Relaxed structures: bilayer CrAgP2Se6

The layers stand free in vacuum.

One layer alone (1 Ag, 1 Cr, 2 P and 6 Se atoms), relaxed in r2SCAN+rVV10:
10
Lattice="6.3225 -0.0012 0 -3.1621 5.475 0 0 0 25.92" pbc="T T F"
Se 6.098 0.021 14.643
Se 3.123 1.545 14.64
Se 0.13 3.682 14.643
P 1.01 1.75 15.233
Ag 4.172 3.573 16.334
Cr 1.01 5.401 16.335
P 1.011 1.751 17.438
Se 2.246 0.024 18.029
Se 5.22 1.545 18.029
Se 1.892 3.684 18.026
